Relaxed structures from a DFT study of the reaction SiH3CH3(g) → SiH2CH3* + H* (dissociative adsorption; SiH2CH3 goes to the Ge atom and H to the Si atom) at two bonded surface atoms (bare Si and bare Ge) on otherwise H-covered Si(110)

They can include metastable forms and reference structures, such as a clean host or a free molecule. Learned potentials proposed many of the starting structures, and made any amorphous part.

A slab (CGeH28Si60), relaxed in r2SCAN+rVV10 with the first 24 atoms held:
90
Lattice="11.5311 0 0 0 10.8716 0 0 0 27.5" pbc="T T F"
H 0 0.499 6
H 3.844 0.499 6
H 7.687 0.499 6
H 1.922 3.578 6
H 5.766 3.578 6
H 9.609 3.578 6
H 0 5.934 6
H 3.844 5.934 6
H 7.687 5.934 6
H 1.922 9.014 6
H 5.766 9.014 6
H 9.609 9.014 6
Si 0 1.359 7.217
Si 3.844 1.359 7.217
Si 7.687 1.359 7.217
Si 1.922 2.718 7.217
Si 5.766 2.718 7.217
Si 9.609 2.718 7.217
Si 0 6.795 7.217
Si 3.844 6.795 7.217
Si 7.687 6.795 7.217
Si 1.922 8.154 7.217
Si 5.766 8.154 7.217
Si 9.609 8.154 7.217
Si 0 -0.001 9.13
Si 3.842 0.004 9.14
Si 1.923 4.073 9.131
Si 5.764 4.083 9.124
Si 9.612 4.079 9.13
Si 0.005 5.437 9.132
Si 3.84 5.436 9.129
Si 7.689 5.435 9.13
Si 1.923 9.515 9.13
Si 5.761 9.514 9.13
Si 9.61 9.513 9.129
Si 7.685 10.867 9.123
Si 0.005 1.357 11.049
Si 7.687 1.359 11.035
Si 1.927 2.716 11.05
Si 5.756 2.706 11.031
Si 9.613 2.713 11.043
Si 3.837 6.8 11.043
Si 7.681 6.797 11.046
Si 9.611 8.147 11.043
Si 3.84 1.342 11.08
Si 0.007 6.797 11.052
Si 1.924 8.17 11.06
Si 5.759 8.156 11.051
Si 5.75 4.099 12.94
Si 7.688 10.843 12.931
Si 0.008 0.005 12.975
Si 1.915 4.052 12.981
Si 9.61 4.077 12.959
Si 0.007 5.429 12.966
Si 3.817 5.437 12.958
Si 7.692 5.432 12.964
Si 1.95 9.54 12.981
Si 5.745 9.517 12.968
Si 9.625 9.509 12.957
Si 3.864 0.059 13.061
Si 5.616 2.463 14.614
Si 7.677 1.357 14.827
Si 0.005 1.386 14.876
Si 1.968 2.674 14.879
Si 9.596 2.707 14.863
Si 0.005 6.801 14.872
Si 3.843 6.807 14.867
Si 7.694 6.806 14.866
Si 5.771 8.144 14.878
Si 9.617 8.146 14.868
Si 1.921 8.153 14.88
Ge 3.78 1.099 15.296
H 5.86 3.71 15.897
H 7.629 0.477 16.034
H 11.51 0.503 16.085
H 1.86 3.597 16.056
H 9.552 3.572 16.086
H -0.001 5.936 16.093
H 3.841 5.922 16.077
H 7.713 5.93 16.081
H 1.918 9 16.111
H 5.777 9 16.103
H 9.606 9.017 16.084
Si 5.496 3.701 17.412
H 4.025 3.591 17.46
H 5.958 5.045 17.834
H 6.049 1.352 17.905
H 7.475 2.393 18.082
C 6.4 2.323 18.254
H 6.222 2.388 19.33

A slab (CGeH28Si60), relaxed in r2SCAN+rVV10 with the first 24 atoms held:
90
Lattice="11.5311 0 0 0 10.8716 0 0 0 27.5" pbc="T T F"
H 0 0.499 6
H 3.844 0.499 6
H 7.687 0.499 6
H 1.922 3.578 6
H 5.766 3.578 6
H 9.609 3.578 6
H 0 5.934 6
H 3.844 5.934 6
H 7.687 5.934 6
H 1.922 9.014 6
H 5.766 9.014 6
H 9.609 9.014 6
Si 0 1.359 7.217
Si 3.844 1.359 7.217
Si 7.687 1.359 7.217
Si 1.922 2.718 7.217
Si 5.766 2.718 7.217
Si 9.609 2.718 7.217
Si 0 6.795 7.217
Si 3.844 6.795 7.217
Si 7.687 6.795 7.217
Si 1.922 8.154 7.217
Si 5.766 8.154 7.217
Si 9.609 8.154 7.217
Si 3.843 0.004 9.137
Si 1.922 4.074 9.131
Si 5.765 4.082 9.127
Si 9.612 4.08 9.127
Si 0.004 5.437 9.132
Si 3.841 5.435 9.127
Si 7.689 5.435 9.13
Si 1.923 9.515 9.129
Si 5.762 9.514 9.13
Si 9.609 9.513 9.13
Si 0 10.87 9.129
Si 7.685 10.869 9.127
Si 0.004 1.356 11.048
Si 7.687 1.358 11.044
Si 1.926 2.715 11.05
Si 5.756 2.706 11.036
Si 9.612 2.713 11.039
Si 3.84 6.801 11.039
Si 7.682 6.797 11.048
Si 9.61 8.149 11.047
Si 3.839 1.343 11.075
Si 0.007 6.799 11.051
Si 1.925 8.168 11.055
Si 5.762 8.158 11.052
Si 5.752 4.097 12.949
Si 9.615 4.077 12.95
Si 0.009 0.003 12.972
Si 1.919 4.05 12.983
Si 0.01 5.429 12.963
Si 3.819 5.436 12.95
Si 7.694 5.429 12.964
Si 1.949 9.539 12.973
Si 5.744 9.523 12.968
Si 9.622 9.51 12.965
Si 7.688 10.851 12.951
Si 3.859 0.06 13.05
Si 5.613 2.46 14.626
Si 0.016 1.384 14.872
Si 7.686 1.375 14.85
Si 1.984 2.667 14.879
Si 9.616 2.715 14.855
Si 0.004 6.799 14.871
Si 3.835 6.809 14.853
Si 7.685 6.805 14.865
Si 5.762 8.145 14.873
Si 9.614 8.141 14.874
Si 1.916 8.156 14.873
Ge 3.784 1.078 15.289
H 5.761 3.697 15.947
H 7.635 0.516 16.074
H 11.512 0.504 16.083
H 1.889 3.583 16.065
H 9.611 3.596 16.062
H 0.007 5.934 16.092
H 3.826 5.917 16.055
H 7.684 5.93 16.084
H 1.917 9.001 16.106
H 5.771 8.993 16.104
H 9.606 9.012 16.09
Si 6.132 3.557 17.453
H 7.61 3.579 17.481
H 5.6 2.24 17.863
H 5.694 5.935 17.95
H 4.258 4.945 18.26
C 5.344 4.98 18.342
H 5.614 4.922 19.4

A slab (CGeH28Si60), relaxed in r2SCAN+rVV10 with the first 24 atoms held:
90
Lattice="11.5311 0 0 0 10.8716 0 0 0 27.5" pbc="T T F"
H 0 0.499 6
H 3.844 0.499 6
H 7.687 0.499 6
H 1.922 3.578 6
H 5.766 3.578 6
H 9.609 3.578 6
H 0 5.934 6
H 3.844 5.934 6
H 7.687 5.934 6
H 1.922 9.014 6
H 5.766 9.014 6
H 9.609 9.014 6
Si 0 1.359 7.217
Si 3.844 1.359 7.217
Si 7.687 1.359 7.217
Si 1.922 2.718 7.217
Si 5.766 2.718 7.217
Si 9.609 2.718 7.217
Si 0 6.795 7.217
Si 3.844 6.795 7.217
Si 7.687 6.795 7.217
Si 1.922 8.154 7.217
Si 5.766 8.154 7.217
Si 9.609 8.154 7.217
Si 3.842 0.004 9.137
Si 1.923 4.074 9.13
Si 5.765 4.082 9.127
Si 9.612 4.079 9.13
Si 0.005 5.437 9.132
Si 3.84 5.436 9.13
Si 7.689 5.434 9.129
Si 1.923 9.515 9.13
Si 5.761 9.514 9.13
Si 9.609 9.513 9.129
Si 0 10.87 9.13
Si 7.685 10.868 9.125
Si 0.006 1.357 11.049
Si 7.688 1.359 11.04
Si 1.928 2.716 11.048
Si 5.756 2.707 11.037
Si 9.613 2.713 11.044
Si 3.837 6.801 11.044
Si 7.682 6.796 11.044
Si 9.61 8.148 11.043
Si 5.76 8.155 11.049
Si 3.84 1.343 11.075
Si 0.005 6.797 11.052
Si 1.923 8.169 11.059
Si 5.749 4.099 12.95
Si 7.689 10.847 12.94
Si 0.009 0.006 12.975
Si 3.865 0.051 13.046
Si 1.916 4.052 12.979
Si 9.609 4.075 12.959
Si 0.006 5.428 12.966
Si 3.817 5.438 12.96
Si 7.692 5.431 12.961
Si 1.948 9.536 12.98
Si 5.75 9.516 12.966
Si 9.627 9.512 12.956
Si 5.606 2.456 14.62
Si 7.671 1.362 14.841
Si 0.001 1.387 14.877
Si 1.97 2.667 14.872
Si 9.592 2.71 14.867
Si 0.007 6.8 14.872
Si 3.847 6.808 14.87
Si 7.7 6.81 14.858
Si 5.774 8.145 14.877
Si 9.621 8.15 14.865
Si 1.923 8.151 14.882
Ge 3.774 1.078 15.278
H 5.72 3.703 15.95
H 7.615 0.495 16.058
H 11.51 0.505 16.086
H 1.874 3.589 16.051
H 9.556 3.579 16.086
H 3.853 5.922 16.081
H 7.728 5.934 16.07
H 11.53 5.936 16.093
H 1.916 9 16.113
H 5.781 9.001 16.102
H 9.608 9.019 16.083
Si 5.822 3.661 17.502
H 6.809 2.595 17.784
H 6.374 4.997 17.821
H 3.738 2.412 17.918
H 3.461 4.162 17.995
C 4.158 3.364 18.249
H 4.267 3.331 19.336
